Relaxed structures from a DFT study of these cases:
- interstitial N in Mo5Si3 (I4/mcm)
- off-center N on Si's site in Mo5Si3 (I4/mcm)
- off-center N on Mo's site in Mo5Si3 (I4/mcm)

They can include metastable forms and reference structures, such as a clean host or a free molecule. Learned potentials proposed many of the starting structures, and made any amorphous part.

A periodic cell (Mo120NSi72), relaxed in r2SCAN:
193
Lattice="-9.6414 9.6414 0 -9.6414 -9.6414 0 0 9.6414 14.6871" pbc="T T T"
Si -8.032 -6.43 0.002
Mo -12.302 -5.561 0.001
Si -11.253 -3.209 0.002
Mo -4.166 -2.706 0.019
Mo -8.901 -2.16 0.001
Si -6.436 -1.606 0.011
Mo -2.114 -0.655 0.019
Si -3.215 1.615 0.011
Si -8.015 3.194 0.026
Mo -9.643 -4.819 1.224
Mo -14.46 -0.002 1.223
Si -9.643 -0.001 1.224
Si -14.489 4.794 1.224
Mo -9.642 4.821 1.197
Si -4.819 4.822 1.224
N -12.052 7.231 1.224
Si -9.615 9.668 1.224
Mo -4.82 0 1.25
Mo -12.307 -4.077 2.45
Mo -10.385 -2.156 2.45
Si -12.85 -1.612 2.446
Mo -11.802 0.74 2.447
Si -16.072 1.609 2.446
Si -6.447 1.627 2.422
Si -11.247 3.206 2.437
Mo -12.348 5.475 2.429
Si -8.026 6.426 2.437
Mo -5.561 6.981 2.447
Mo -10.296 7.527 2.429
Si -8.038 -3.207 2.453
Mo -5.587 -2.666 2.492
Mo -7.49 -0.731 2.457
Mo -2.155 0.766 2.492
Mo -18.541 2.161 2.454
Mo -8.913 2.158 2.451
Mo -13.712 2.663 2.451
Mo -4.089 2.67 2.457
Si -1.614 3.218 2.453
Mo -16.623 4.078 2.454
Mo -6.979 4.092 2.451
Mo -7.483 8.891 2.451
Si -12.902 8.081 2.599
Mo -9.642 -4.82 3.675
Mo -14.461 -0.002 3.673
Si -9.646 0.004 3.674
Mo -4.865 0.044 3.695
Si -14.468 4.812 3.681
Mo -9.653 4.832 3.661
Si -4.824 4.825 3.674
Si -9.633 9.647 3.681
Si -11.255 -3.207 4.895
Mo -8.906 -2.158 4.899
Si -6.442 -1.608 4.908
Mo -11.802 -0.739 4.897
Mo -7.493 0.751 4.905
Si -12.852 1.613 4.899
Si -3.212 1.621 4.908
Mo -10.389 2.163 4.899
Mo -15.202 2.66 4.899
Mo -5.571 2.673 4.905
Si -17.67 3.208 4.9
Si -8.039 3.219 4.889
Mo -12.304 4.081 4.916
Mo -2.663 4.085 4.899
Mo -16.626 5.558 4.903
Mo -6.983 5.568 4.899
Si -11.26 6.439 4.863
Mo -13.725 6.986 4.899
Mo -4.082 6.981 4.897
Mo -8.902 7.483 4.916
Si -6.433 8.031 4.899
Mo -11.807 8.904 4.899
Mo -7.481 10.381 4.899
Mo -10.379 11.805 4.903
Mo -9.642 -4.82 6.12
Mo -14.461 -0.001 6.122
Si -9.645 0.003 6.121
Mo -4.826 0.005 6.13
Si -14.464 4.821 6.124
Mo -9.652 4.831 6.112
Si -4.824 4.824 6.121
Si -9.642 9.644 6.124
Si -8.029 -3.208 7.345
Mo -10.383 -2.159 7.343
Mo -7.486 -0.739 7.346
Mo -11.801 0.741 7.345
Si -6.435 1.614 7.35
Mo -8.901 2.165 7.344
Mo -13.721 2.66 7.347
Mo -4.082 2.665 7.346
Si -11.256 3.21 7.34
Si -1.613 3.209 7.345
Mo -16.621 4.077 7.346
Mo -6.986 4.08 7.344
Mo -12.305 5.566 7.347
Mo -2.662 5.562 7.343
Si -8.031 6.435 7.34
Mo -15.208 6.982 7.349
Mo -5.562 6.98 7.345
Mo -10.387 7.484 7.347
Si -12.852 8.032 7.348
Si -3.209 8.029 7.343
Mo -7.481 8.901 7.347
Mo -11.802 10.387 7.349
Si -6.43 11.251 7.345
Mo -8.898 11.8 7.346
Si -9.642 0.001 8.567
Si -14.461 4.82 8.568
Mo -9.645 4.824 8.563
Si -4.822 4.822 8.567
Mo -14.462 9.641 8.574
Si -9.64 9.64 8.568
Mo -4.818 9.638 8.572
Mo -9.642 14.463 8.561
Mo -8.895 -2.161 9.785
Mo -11.799 -0.745 9.788
Mo -7.483 0.744 9.789
Si -12.848 1.61 9.795
Mo -10.382 2.161 9.788
Mo -15.202 2.656 9.791
Mo -5.565 2.662 9.789
Si -8.032 3.211 9.79
Mo -12.303 4.08 9.79
Mo -2.66 4.075 9.785
Mo -16.618 5.559 9.789
Mo -6.982 5.562 9.788
Si -11.253 6.433 9.792
Si -1.61 6.431 9.787
Mo -13.721 6.979 9.792
Mo -4.075 6.978 9.788
Mo -8.9 7.482 9.79
Si -16.074 8.029 9.79
Si -6.431 8.027 9.795
Mo -11.8 8.9 9.792
Mo -7.476 10.382 9.791
Si -12.85 11.253 9.79
Mo -10.38 11.797 9.789
Si -8.027 12.848 9.785
Si -9.639 -0.001 11.011
Si -14.459 4.818 11.013
Mo -9.642 4.821 11.013
Si -4.82 4.818 11.011
Mo -14.461 9.64 11.015
Si -9.639 9.638 11.013
Mo -4.81 9.631 11.023
Mo -9.636 14.457 11.005
Mo -11.8 0.74 12.219
Si -6.434 1.613 12.235
Mo -8.902 2.161 12.236
Mo -13.715 2.658 12.236
Si -11.252 3.208 12.236
Mo -6.982 4.081 12.236
Mo -12.302 5.56 12.238
Mo -2.655 5.558 12.236
Si -17.662 6.429 12.227
Si -8.029 6.431 12.236
Mo -15.198 6.978 12.236
Mo -5.561 6.979 12.219
Mo -10.38 7.481 12.238
Mo -0.737 7.476 12.236
Si -12.848 8.028 12.24
Mo -17.119 8.904 12.232
Mo -7.479 8.894 12.236
Mo -11.799 10.377 12.236
Si -6.423 11.244 12.246
Mo -8.891 11.79 12.23
Mo -13.725 12.298 12.232
Si -11.25 12.841 12.227
Mo -6.969 13.711 12.23
Si -3.202 8.023 12.272
Mo -9.597 14.418 13.44
Si -9.636 0.009 13.454
Si -14.458 4.817 13.461
Mo -9.643 4.822 13.462
Si -4.829 4.815 13.454
Mo -14.462 9.641 13.46
Si -9.638 9.637 13.461
Mo -4.809 9.63 13.474
Si -11.202 16.023 14.536
Mo -12.307 13.696 14.643
Mo -8.875 17.128 14.643
Mo -10.392 2.158 14.684
Mo -6.979 5.571 14.684
Mo -13.718 6.976 14.685
Si -16.065 8.027 14.682
Mo -11.797 8.898 14.685
Mo -17.122 10.384 14.681
Mo -7.483 10.37 14.684
Si -12.848 11.244 14.682
Mo -10.373 11.792 14.678
Mo -15.204 12.301 14.681
Mo -5.549 12.304 14.684
Mo -6.972 15.193 14.678

A periodic cell (Mo120NSi71), relaxed in r2SCAN:
192
Lattice="-9.6414 9.6414 0 -9.6414 -9.6414 0 0 9.6414 14.6871" pbc="T T T"
Mo -10.389 -7.482 0.001
Mo -8.908 -2.161 0.001
Si -16.081 -1.613 0
Mo -11.805 -0.744 0.004
Mo -17.129 0.743 0.004
Mo -7.488 0.744 0.005
Mo -10.394 2.156 0.022
Mo -15.211 2.662 -0.001
Mo -5.568 2.658 0
Si -8.04 3.211 0.007
Mo -12.308 4.079 0.002
Mo -6.982 5.57 0.017
Si -11.26 6.439 0.012
Mo -8.908 7.486 0.004
Mo -9.646 -4.823 1.229
Mo -14.465 -0.004 1.223
Si -9.644 -0.003 1.229
Mo -4.818 0.007 1.217
Si -14.464 4.823 1.215
Mo -9.643 4.823 1.231
Si -4.823 4.817 1.223
Si -9.643 9.647 1.226
Mo -12.299 -4.086 2.45
Si -8.027 -3.207 2.438
Mo -5.557 -2.651 2.428
Si -12.848 -1.618 2.445
Mo -7.478 -0.737 2.446
Mo -2.157 0.747 2.448
Si -6.429 1.614 2.449
Mo -13.713 2.659 2.44
Mo -4.076 2.664 2.449
Si -11.25 3.207 2.45
Mo -16.619 4.078 2.442
Mo -12.296 5.566 2.442
Si -12.844 8.036 2.442
Mo -10.38 -2.164 2.45
Mo -11.8 0.736 2.453
Si -16.071 1.61 2.45
Mo -18.538 2.163 2.452
Mo -8.899 2.157 2.456
Si -1.608 3.209 2.458
Mo -6.98 4.078 2.453
Si -8.028 6.436 2.453
Mo -5.559 6.976 2.451
Mo -10.38 7.49 2.452
Mo -7.482 8.901 2.451
Mo -9.631 -4.824 3.682
Mo -14.454 -0.007 3.67
Si -9.639 -0.004 3.675
Mo -4.812 0.007 3.669
Si -14.446 4.827 3.652
Mo -9.636 4.823 3.677
Si -4.816 4.818 3.675
Si -9.638 9.648 3.679
Mo -16.601 5.6 4.827
Si -11.24 -3.219 4.907
Mo -8.888 -2.16 4.891
Si -6.42 -1.595 4.897
Mo -11.791 -0.751 4.905
Mo -7.48 0.741 4.895
Si -12.841 1.609 4.903
Si -3.193 1.617 4.899
Mo -10.372 2.153 4.899
Mo -15.184 2.665 4.873
Mo -5.553 2.66 4.898
Si -17.647 3.215 4.917
Si -8.022 3.209 4.9
Mo -12.284 4.073 4.885
Mo -2.655 4.076 4.905
Mo -6.975 5.562 4.9
Si -11.246 6.439 4.895
Mo -13.709 6.996 4.875
Mo -4.069 6.97 4.898
Mo -8.899 7.49 4.903
Si -6.427 8.026 4.895
Mo -11.786 8.913 4.901
Mo -7.478 10.382 4.895
Mo -10.356 11.81 4.911
Mo -9.623 -4.826 6.144
Mo -14.441 -0.019 6.112
Si -9.637 -0.008 6.126
Mo -4.809 0.007 6.122
Si -14.397 4.842 6.078
Mo -9.638 4.821 6.122
Si -4.817 4.816 6.124
Si -9.626 9.667 6.138
Mo -16.504 4.132 7.232
Si -8.011 -3.196 7.307
Mo -7.479 -0.739 7.345
Mo -11.798 0.726 7.348
Si -16.06 1.582 7.253
Si -6.431 1.611 7.345
Mo -8.902 2.156 7.347
Si -11.256 3.201 7.344
Mo -6.979 4.077 7.347
Mo -2.65 5.541 7.347
Mo -12.282 5.573 7.335
Mo -15.18 6.98 7.34
Mo -5.555 6.978 7.347
Mo -10.371 7.498 7.349
Si -12.839 8.041 7.346
Mo -7.482 8.885 7.34
Mo -11.785 10.394 7.35
Mo -10.353 -2.187 7.366
Mo -13.722 2.665 7.36
Mo -4.075 2.661 7.357
Si -8.029 6.427 7.352
Si -3.193 8.015 7.359
Si -11.231 12.849 7.366
Mo -8.858 11.826 7.479
Si -14.434 4.834 8.543
Si -9.639 -0.005 8.572
Mo -9.651 4.818 8.571
Si -4.823 4.823 8.571
Mo -14.468 9.634 8.571
Mo -4.831 9.644 8.559
Si -9.646 9.664 8.585
Mo -9.511 14.348 8.641
N -7.76 13.196 8.947
Mo -15.538 2.718 9.693
Mo -8.897 -2.165 9.805
Mo -11.806 -0.74 9.793
Mo -7.484 0.736 9.793
Si -12.9 1.63 9.786
Mo -10.395 2.153 9.792
Mo -5.566 2.666 9.793
Si -8.039 3.202 9.795
Mo -12.331 4.058 9.789
Mo -2.659 4.083 9.801
Mo -16.704 5.397 9.76
Mo -6.992 5.558 9.794
Si -11.27 6.427 9.793
Si -1.576 6.402 9.752
Mo -13.741 6.965 9.795
Mo -4.058 6.982 9.793
Mo -8.914 7.484 9.794
Si -16.088 7.993 9.786
Si -6.432 8.013 9.792
Mo -11.803 8.898 9.802
Mo -7.481 10.329 9.793
Si -12.86 11.244 9.806
Mo -10.429 11.818 9.845
Si -9.645 -0.006 11.017
Si -14.51 4.793 11.002
Mo -9.658 4.815 11.016
Si -4.824 4.826 11.018
Mo -14.476 9.632 11.016
Si -9.647 9.659 11.026
Mo -4.845 9.665 11.001
Mo -9.638 14.429 11.044
Mo -11.808 0.735 12.236
Si -6.448 1.607 12.24
Mo -8.915 2.16 12.24
Mo -13.772 2.661 12.184
Si -11.281 3.203 12.236
Mo -6.987 4.081 12.239
Mo -12.325 5.559 12.232
Mo -2.662 5.572 12.242
Si -8.041 6.431 12.234
Mo -15.221 6.961 12.22
Mo -5.571 6.984 12.233
Mo -10.391 7.483 12.237
Mo -0.754 7.477 12.246
Si -12.861 8.021 12.238
Si -3.225 8.041 12.234
Mo -17.135 8.895 12.24
Mo -7.494 8.905 12.244
Si -6.477 11.272 12.203
Mo -13.742 12.298 12.241
Si -8.042 16.072 12.244
Mo -11.813 10.371 12.256
Mo -8.937 11.817 12.259
Si -11.281 12.843 12.267
Mo -7.01 13.733 12.294
Si -9.648 0.001 13.463
Si -14.472 4.814 13.456
Mo -9.654 4.818 13.463
Si -4.825 4.825 13.46
Mo -14.474 9.631 13.463
Si -9.647 9.643 13.469
Mo -4.838 9.653 13.454
Mo -9.656 14.466 13.475
Si -8.037 3.211 14.685
Mo -12.311 4.078 14.682
Mo -6.985 5.564 14.68
Si -11.261 6.43 14.683
Mo -13.729 6.974 14.685
Mo -4.083 6.986 14.681
Si -6.439 8.034 14.68
Mo -2.164 8.909 14.683
Si -12.859 11.25 14.686
Si -3.218 11.261 14.665

A periodic cell (Mo120NSi71), relaxed in r2SCAN:
192
Lattice="-9.6414 9.6414 0 -9.6414 -9.6414 0 0 9.6414 14.6871" pbc="T T T"
Mo -10.368 -7.499 0.052
Mo -2.142 -0.727 0.052
Mo -17.141 0.727 0.052
Mo -8.914 7.499 0.052
Mo -9.637 -4.827 1.223
Mo -14.468 -0.004 1.223
Si -9.641 0 1.22
Mo -4.814 0.004 1.223
Si -14.462 4.821 1.218
Mo -9.646 4.827 1.223
Si -4.821 4.821 1.218
Si -9.641 9.641 1.326
Mo -12.303 -4.078 2.446
Si -8.029 -3.208 2.444
Mo -5.563 -2.662 2.446
Mo -10.382 -2.16 2.442
Si -12.85 -1.612 2.444
Mo -7.482 -0.741 2.442
Mo -11.801 0.741 2.442
Si -16.072 1.613 2.448
Si -6.433 1.612 2.444
Mo -8.901 2.16 2.442
Mo -13.72 2.662 2.446
Mo -4.082 2.664 2.444
Si -11.254 3.208 2.444
Si -1.613 3.211 2.448
Mo -16.619 4.082 2.444
Mo -6.98 4.078 2.446
Mo -12.306 5.559 2.444
Si -8.028 6.431 2.448
Mo -5.559 6.977 2.444
Si -12.852 8.028 2.448
Mo -2.167 0.75 2.483
Mo -18.532 2.167 2.483
Mo -10.392 7.475 2.483
Mo -7.475 8.891 2.483
Mo -9.642 -4.821 3.67
Mo -14.462 0.001 3.67
Si -9.641 0 3.672
Mo -4.821 -0.001 3.67
Si -14.462 4.821 3.669
Mo -9.641 4.821 3.67
Si -4.821 4.821 3.669
Si -9.641 9.641 3.713
Si -11.252 -3.209 4.894
Mo -8.899 -2.157 4.888
Si -6.432 -1.611 4.894
Mo -11.798 -0.742 4.888
Mo -7.485 0.742 4.888
Si -12.85 1.611 4.894
Si -3.212 1.615 4.902
Mo -10.384 2.157 4.888
Mo -15.2 2.663 4.895
Mo -5.565 2.661 4.894
Si -17.668 3.212 4.902
Si -8.031 3.209 4.894
Mo -12.303 4.077 4.894
Mo -2.663 4.083 4.895
Mo -16.621 5.565 4.894
Mo -6.978 5.559 4.895
Si -11.256 6.43 4.902
Mo -13.724 6.978 4.895
Mo -4.077 6.98 4.894
Mo -8.898 7.478 4.909
Si -6.43 8.027 4.902
Mo -11.804 8.898 4.909
Mo -7.478 10.385 4.909
Mo -10.385 11.804 4.909
Mo -9.641 -4.821 6.119
Mo -14.462 -0.001 6.119
Si -9.641 0 6.142
Mo -4.82 0.001 6.119
Si -14.462 4.821 6.12
Mo -9.642 4.821 6.119
Si -4.821 4.821 6.12
Si -9.641 9.641 6.137
Si -8.028 -3.212 7.337
Mo -10.38 -2.161 7.323
Mo -7.481 -0.739 7.323
Mo -11.802 0.739 7.323
Si -16.073 1.614 7.344
Si -6.429 1.613 7.337
Mo -8.903 2.161 7.323
Mo -13.714 2.66 7.344
Mo -4.078 2.664 7.341
Si -11.255 3.212 7.337
Si -1.614 3.21 7.344
Mo -16.619 4.078 7.341
Mo -6.981 4.073 7.344
Mo -12.305 5.564 7.341
Mo -2.66 5.569 7.344
Si -8.027 6.431 7.344
Mo -15.21 6.981 7.344
Mo -5.564 6.978 7.341
Si -12.851 8.027 7.344
Si -3.212 8.028 7.337
Mo -10.383 7.483 7.35
Mo -7.483 8.9 7.35
Mo -11.8 10.383 7.35
Mo -8.9 11.8 7.35
Si -14.462 4.821 8.568
Mo -9.636 4.823 8.567
Si -4.821 4.821 8.568
Mo -14.459 9.636 8.567
Si -9.641 9.641 8.576
Mo -4.823 9.646 8.567
Mo -9.646 14.459 8.567
Si -9.641 0 8.662
Mo -8.892 -2.189 9.724
Mo -11.83 -0.75 9.724
Mo -7.452 0.75 9.724
Mo -10.391 2.189 9.724
Si -12.833 1.604 9.806
Mo -15.195 2.659 9.793
Mo -5.561 2.661 9.788
Si -8.038 3.192 9.806
Mo -12.303 4.08 9.788
Mo -2.659 4.088 9.793
Mo -16.621 5.561 9.788
Mo -6.982 5.554 9.793
Si -11.254 6.434 9.79
Si -1.604 6.45 9.806
Mo -13.729 6.982 9.793
Mo -4.08 6.98 9.788
Mo -8.899 7.481 9.798
Si -16.091 8.038 9.806
Si -6.434 8.029 9.79
Mo -11.802 8.899 9.798
Mo -7.481 10.384 9.798
Si -12.849 11.254 9.79
Mo -10.384 11.802 9.798
Si -8.029 12.849 9.79
Si -14.462 4.821 11.018
Mo -9.645 4.809 11.013
Si -4.821 4.821 11.018
Mo -14.474 9.645 11.013
Si -9.641 9.641 11.019
Mo -4.809 9.638 11.013
Mo -9.638 14.474 11.013
N -9.641 0 11.909
Mo -11.707 0.661 12.14
Mo -8.98 2.065 12.14
Mo -0.661 7.576 12.14
Mo -17.218 8.98 12.14
Si -6.451 1.62 12.228
Mo -13.692 2.643 12.23
Si -11.261 3.19 12.228
Mo -6.998 4.051 12.23
Mo -12.306 5.565 12.236
Mo -2.643 5.59 12.23
Si -8.028 6.421 12.24
Si -17.663 6.451 12.228
Mo -15.232 6.998 12.23
Mo -5.565 6.977 12.236
Mo -10.379 7.479 12.239
Si -12.862 8.028 12.24
Si -3.19 8.021 12.228
Mo -7.479 8.904 12.239
Mo -11.804 10.379 12.239
Si -6.421 11.255 12.24
Mo -8.904 11.804 12.239
Mo -13.718 12.306 12.236
Si -11.255 12.862 12.24
Mo -6.977 13.718 12.236
Si -14.462 4.821 13.456
Mo -9.643 4.791 13.458
Si -4.821 4.821 13.456
Mo -14.492 9.643 13.458
Si -9.641 9.641 13.461
Mo -4.791 9.64 13.458
Mo -9.64 14.492 13.458
Si -9.641 0 13.663
Si -8.03 3.194 14.665
Mo -12.308 4.077 14.679
Mo -6.982 5.56 14.682
Si -11.253 6.425 14.681
Mo -13.723 6.982 14.682
Mo -4.077 6.975 14.679
Mo -8.902 7.477 14.68
Si -16.088 8.03 14.665
Si -6.425 8.03 14.681
Mo -11.806 8.902 14.68
Mo -7.477 10.381 14.68
Si -12.858 11.253 14.681
Si -3.194 11.252 14.665
Mo -10.381 11.806 14.68
Mo -15.206 12.308 14.679
Mo -5.56 12.301 14.682
Si -8.03 12.858 14.681
Mo -12.301 13.723 14.682
Mo -6.975 15.206 14.679
Si -11.252 16.088 14.665

A periodic cell (Mo120NSi71), relaxed in r2SCAN:
192
Lattice="-9.6414 9.6414 0 -9.6414 -9.6414 0 0 9.6414 14.6871" pbc="T T T"
Mo -10.371 -7.485 0.011
Mo -6.982 -4.077 0.001
Mo -4.085 -2.663 0.018
Mo -2.146 -0.721 0.05
Mo -17.09 0.753 0.038
Si -12.847 1.609 0.001
Mo -10.379 2.154 0.002
Mo -15.202 2.662 -0.001
Mo -5.558 2.658 0.006
Si -8.019 3.2 0.005
Mo -12.302 4.067 0.013
Mo -8.891 7.47 0.03
Si -11.269 6.418 0.07
Mo -9.639 -4.823 1.22
Mo -14.454 -0.003 1.222
Si -9.637 -0.004 1.221
Mo -4.813 0.01 1.224
Si -14.465 4.82 1.23
Mo -9.635 4.807 1.234
Si -4.817 4.816 1.217
Si -9.626 9.643 1.231
Mo -12.302 -4.084 2.445
Si -8.03 -3.213 2.447
Mo -10.378 -2.16 2.443
Si -12.846 -1.616 2.443
Mo -7.478 -0.746 2.445
Mo -11.799 0.74 2.444
Si -6.431 1.612 2.447
Mo -8.899 2.156 2.447
Mo -4.072 2.657 2.44
Si -1.609 3.211 2.438
Mo -16.622 4.079 2.447
Si -8.027 6.428 2.45
Mo -5.561 6.977 2.442
Mo -5.567 -2.656 2.456
Mo -2.156 0.745 2.459
Si -16.07 1.614 2.454
Mo -18.541 2.164 2.455
Mo -13.721 2.662 2.451
Si -11.254 3.207 2.454
Mo -6.975 4.077 2.45
Mo -12.306 5.557 2.462
Mo -10.38 7.48 2.463
Si -12.848 8.027 2.452
Mo -7.476 8.899 2.459
Mo -9.643 -4.819 3.673
Mo -14.46 0 3.667
Si -9.639 0.001 3.666
Mo -4.819 -0.001 3.67
Si -14.468 4.823 3.678
Mo -9.641 4.823 3.677
Si -4.818 4.814 3.666
Si -9.64 9.644 3.677
Si -11.255 -3.206 4.892
Mo -8.896 -2.156 4.885
Si -6.431 -1.609 4.906
Mo -11.802 -0.739 4.88
Mo -7.477 0.742 4.888
Si -12.854 1.615 4.894
Si -3.213 1.611 4.896
Mo -10.384 2.165 4.885
Mo -15.206 2.667 4.894
Mo -5.562 2.66 4.896
Si -17.671 3.211 4.897
Si -8.028 3.213 4.89
Mo -12.306 4.08 4.901
Mo -2.656 4.074 4.887
Mo -16.626 5.57 4.904
Mo -6.979 5.562 4.892
Si -11.257 6.436 4.901
Mo -13.725 6.98 4.899
Mo -4.084 6.977 4.882
Mo -8.901 7.484 4.899
Si -6.435 8.028 4.889
Mo -11.801 8.905 4.901
Mo -7.485 10.384 4.897
Mo -10.388 11.805 4.899
Mo -9.632 -4.813 6.12
Mo -14.476 0.007 6.11
Si -9.64 0.015 6.113
Mo -4.823 0.002 6.124
Si -14.467 4.825 6.126
Mo -9.645 4.829 6.121
Si -4.822 4.817 6.114
Si -9.645 9.645 6.122
Mo -10.363 -2.146 7.294
Si -12.865 -1.627 7.273
Mo -7.485 -0.73 7.333
Mo -11.813 0.75 7.314
Si -16.083 1.622 7.338
Mo -8.889 2.193 7.306
Mo -13.72 2.665 7.346
Mo -4.077 2.659 7.342
Mo -16.625 4.083 7.338
Mo -6.979 4.081 7.345
Mo -12.309 5.566 7.345
Mo -2.663 5.557 7.326
Si -8.033 6.436 7.342
Mo -5.574 6.981 7.33
Mo -10.386 7.488 7.347
Si -12.855 8.03 7.346
Mo -7.487 8.903 7.341
Mo -11.804 10.388 7.348
Mo -8.907 11.802 7.346
Si -6.431 1.615 7.362
Si -11.257 3.217 7.351
Si -17.673 6.453 7.394
Mo -15.215 6.985 7.351
Si -11.248 12.862 7.361
Si -9.617 0.079 8.545
Si -14.476 4.827 8.574
Mo -9.64 4.826 8.569
Si -4.823 4.822 8.563
Mo -14.477 9.626 8.575
Si -9.644 9.644 8.57
Mo -4.832 9.655 8.552
Mo -9.616 14.482 8.569
Mo -11.832 -0.786 9.605
Si -1.641 6.364 9.72
Mo -7.5 0.741 9.804
Si -12.814 1.598 9.843
Mo -10.352 2.194 9.771
Mo -15.2 2.657 9.781
Mo -5.567 2.655 9.794
Si -8.026 3.209 9.814
Mo -12.308 4.072 9.793
Mo -2.681 4.061 9.793
Mo -16.637 5.566 9.798
Mo -6.981 5.565 9.79
Si -11.267 6.431 9.79
Mo -13.741 6.985 9.796
Mo -4.063 6.987 9.768
Mo -8.907 7.483 9.793
Si -16.158 8.025 9.815
Si -6.433 8.029 9.79
Mo -11.801 8.898 9.793
Mo -7.484 10.38 9.793
Si -12.851 11.244 9.789
Mo -10.374 11.806 9.795
Si -8.028 12.857 9.806
Mo -9.104 -1.933 9.928
N -10.422 -0.781 11.015
Si -14.471 4.812 11.015
Mo -9.651 4.819 11.018
Si -4.816 4.825 11.015
Mo -14.464 9.632 11.012
Si -9.642 9.641 11.015
Mo -4.795 9.631 11
Mo -9.652 14.488 11.031
Mo -11.575 0.537 12.102
Si -6.432 1.615 12.217
Mo -8.9 2.142 12.226
Mo -13.717 2.646 12.232
Si -11.258 3.124 12.216
Mo -6.987 4.075 12.236
Mo -12.297 5.542 12.235
Si -8.039 6.432 12.241
Si -17.684 6.469 12.187
Mo -15.211 6.974 12.237
Mo -5.58 6.96 12.238
Mo -10.385 7.482 12.237
Si -12.852 8.016 12.24
Mo -7.477 8.909 12.235
Mo -11.8 10.375 12.238
Si -6.425 11.255 12.225
Mo -8.903 11.799 12.238
Mo -13.718 12.302 12.241
Si -11.253 12.85 12.241
Mo -6.984 13.725 12.25
Mo -2.654 5.578 12.263
Si -3.277 8 12.31
Mo -17.089 8.93 12.26
Mo -0.786 7.451 12.426
Si -9.563 0.024 13.486
Si -14.456 4.806 13.456
Mo -9.657 4.806 13.456
Si -4.819 4.819 13.468
Mo -14.457 9.643 13.461
Si -9.639 9.638 13.46
Mo -4.801 9.667 13.462
Mo -9.627 14.451 13.479
Si -3.188 11.252 14.636
Si -8.026 3.211 14.669
Mo -12.298 4.068 14.679
Si -11.253 6.428 14.684
Mo -13.717 6.974 14.685
Mo -8.895 7.479 14.683
Si -16.065 8.026 14.68
Si -6.421 8.035 14.669
Mo -11.795 8.897 14.683
Mo -7.481 10.376 14.685
Mo -6.976 15.204 14.685
